Relaxed structures from a DFT study of the recoil ejection of H from the surface of initially bare W(110), then modified (added H: 3.5 per nm²)

They can include metastable forms, forms that only their symmetry keeps from distorting, and reference structures, such as a clean host or a free molecule. Many lattices were held, and may come from another functional. Learned potentials proposed many of the starting structures, and made any amorphous part.

A slab (3 H and 60 W atoms), relaxed in r2SCAN with the first 24 atoms held:
63
Lattice="10.4849 0 0 -3.8127 8.0879 0 0 0 23.9" pbc="T T F"
W 1.43 0.674 2
W 6.672 0.674 2
W -0.953 2.022 2
W 4.289 2.022 2
W 1.906 3.37 2
W 7.149 3.37 2
W -0.477 4.718 2
W 4.766 4.718 2
W -2.86 6.066 2
W 2.383 6.066 2
W 0 7.414 2
W 5.242 7.414 2
W 0 0 4.235
W 5.242 0 4.235
W 2.86 1.348 4.235
W 8.102 1.348 4.235
W 0.477 2.696 4.235
W 5.719 2.696 4.235
W -1.906 4.044 4.235
W 3.336 4.044 4.235
W 0.953 5.392 4.235
W 6.196 5.392 4.235
W -1.43 6.74 4.235
W 3.813 6.74 4.235
W 1.428 0.673 6.469
W 6.674 0.675 6.47
W -0.95 2.021 6.472
W 4.288 2.021 6.47
W 1.908 3.371 6.47
W 7.147 3.369 6.469
W -0.478 4.716 6.47
W 4.769 4.717 6.472
W -2.858 6.067 6.47
W 2.381 6.065 6.469
W 0.003 7.413 6.472
W 5.241 7.412 6.47
W 2.852 1.345 8.709
W 8.108 1.349 8.706
W 0.487 2.689 8.702
W 5.718 2.689 8.711
W 3.342 4.045 8.706
W 8.571 4.041 8.709
W 0.953 5.385 8.711
W 6.206 5.385 8.702
W -1.424 6.741 8.706
W 3.805 6.737 8.709
W 1.44 8.081 8.702
W 6.672 8.081 8.711
W 4.294 1.996 10.839
W -0.472 4.692 10.839
W 5.247 7.388 10.839
W 6.677 0.646 10.873
W 1.417 0.693 10.87
W -0.922 2.01 10.866
W 1.911 3.342 10.873
W 7.136 3.389 10.87
W 4.797 4.706 10.866
W 7.63 6.038 10.873
W 2.37 6.085 10.87
W 0.031 7.402 10.866
H 7.818 1.937 11.93
H 3.052 4.633 11.93
H -1.713 7.329 11.93
